Relaxed structures: AlAs/GaAs0.1875Sb0.8125 on In0.375Al0.625As(001)

Each layer is strained to the substrate's lattice, and an alloy is one quasirandom cell.

A superlattice of the two layers (Al24As29Ga24Sb19), relaxed in r2SCAN:
96
Lattice="8.235 0 0 0 8.235 0 0 0 35.1357" pbc="T T T"
Al 8.234 0.093 0.641
Al 0.024 4.022 0.615
Al 4.122 0.007 0.743
Al 4.093 4.114 0.713
As 6.201 4.101 2.029
As 2.034 0.019 2.07
As 6.204 0.02 2.07
As 2.033 4.099 2.072
Al 2.035 6.177 3.43
Al 6.202 6.169 3.416
Al 2.055 2.058 3.466
Al 6.18 2.069 3.452
As 4.121 2.062 4.825
As 8.231 2.062 4.836
As 4.121 6.174 4.782
As 8.232 6.175 4.828
Al 8.232 -0.001 6.204
Al -0.001 4.12 6.207
Al 4.118 4.127 6.189
Al 4.12 8.227 6.186
As 2.063 4.121 7.573
As 6.172 4.121 7.574
As 2.063 8.232 7.574
As 6.172 8.232 7.574
Al 6.174 2.06 8.949
Al 2.061 2.062 8.952
Al 2.06 6.174 8.955
Al 6.175 6.176 8.953
As 4.12 2.062 10.33
As 8.233 2.062 10.331
As 4.12 6.173 10.33
As 8.232 6.173 10.329
Al 4.117 -0.001 11.699
Al 4.125 4.119 11.713
Al 8.227 4.121 11.718
Al 0 8.232 11.704
As 2.062 4.122 13.078
As 6.173 4.121 13.116
As 2.062 8.23 13.076
As 6.172 8.231 13.075
Al 2.059 2.06 14.44
Al 6.175 2.036 14.467
Al 2.071 6.174 14.46
Al 6.166 6.198 14.485
As 0.013 2.041 15.816
As 4.103 2.042 15.824
As 0.014 6.194 15.823
As 4.105 6.192 15.875
Ga 0.079 0.001 17.241
Ga 4.125 4.09 17.213
Ga 8.227 4.117 17.167
Ga 4.034 0.029 17.279
As 2.037 0.029 18.737
Sb 6.194 0.017 18.766
Sb 2.038 4.098 18.752
Sb 6.198 4.084 18.803
Ga 2.054 6.278 20.179
Ga 1.979 1.969 20.281
Ga 6.176 6.192 20.321
Ga 6.285 2.021 20.418
As 0.054 2.006 21.845
Sb 4.09 2.018 21.844
Sb 0.043 6.199 21.831
Sb 4.071 6.218 21.834
Ga 0.029 4.013 23.278
Ga 0.085 0.071 23.39
Ga 4.105 4.119 23.361
Ga 4.017 0.001 23.481
As 2.033 0.013 24.914
Sb 6.189 0.014 24.923
Sb 2.045 4.103 24.918
Sb 6.201 4.104 24.914
Ga 2.056 1.96 26.406
Ga 2.043 6.274 26.39
Ga 6.175 2.046 26.522
Ga 6.188 6.192 26.506
Sb 0.038 2.02 28.047
Sb 4.075 2.019 28.045
Sb 0.038 6.222 28.049
Sb 4.077 6.218 28.054
Ga 0.026 4.121 29.562
Ga 4.089 4.101 29.588
Ga 0.089 0.004 29.699
Ga 4.022 0.022 29.719
Sb 6.193 4.092 31.141
As 2.038 0.032 31.196
Sb 6.189 0.021 31.197
Sb 2.041 4.108 31.182
Ga 2.054 6.279 32.632
Ga 1.971 1.982 32.727
Ga 6.174 6.163 32.709
Ga 6.28 2.067 32.805
Sb 0.018 6.188 34.249
As 0.026 2.044 34.269
Sb 4.105 2.047 34.253
Sb 4.094 6.193 34.255
